Relaxed crystal structures

Hf2ReCu (Fm-3m), relaxed in r2SCAN:
{"group": "Fm-3m", "cell": {"a": 6.499}, "sites": [["Hf", "8c", 0.25, 0.25, 0.25], ["Re", "4a", 0, 0, 0], ["Cu", "4b", 0.5, 0.5, 0.5]]}

Hf4Re3Al (Pmmm), relaxed in r2SCAN:
{"group": "Pmmm", "cell": {"a": 3.321, "b": 4.615, "c": 9.223}, "sites": [["Hf", "1a", 0, 0, 0], ["Hf", "1c", 0, 0, 0.5], ["Hf", "2r", 0, 0.5, 0.242], ["Re", "1f", 0.5, 0.5, 0], ["Re", "2s", 0.5, 0, 0.2561], ["Al", "1h", 0.5, 0.5, 0.5]]}

HfNb2Re (Fm-3m), relaxed in r2SCAN:
{"group": "Fm-3m", "cell": {"a": 6.545}, "sites": [["Nb", "8c", 0.25, 0.25, 0.25], ["Hf", "4a", 0, 0, 0], ["Re", "4b", 0.5, 0.5, 0.5]]}
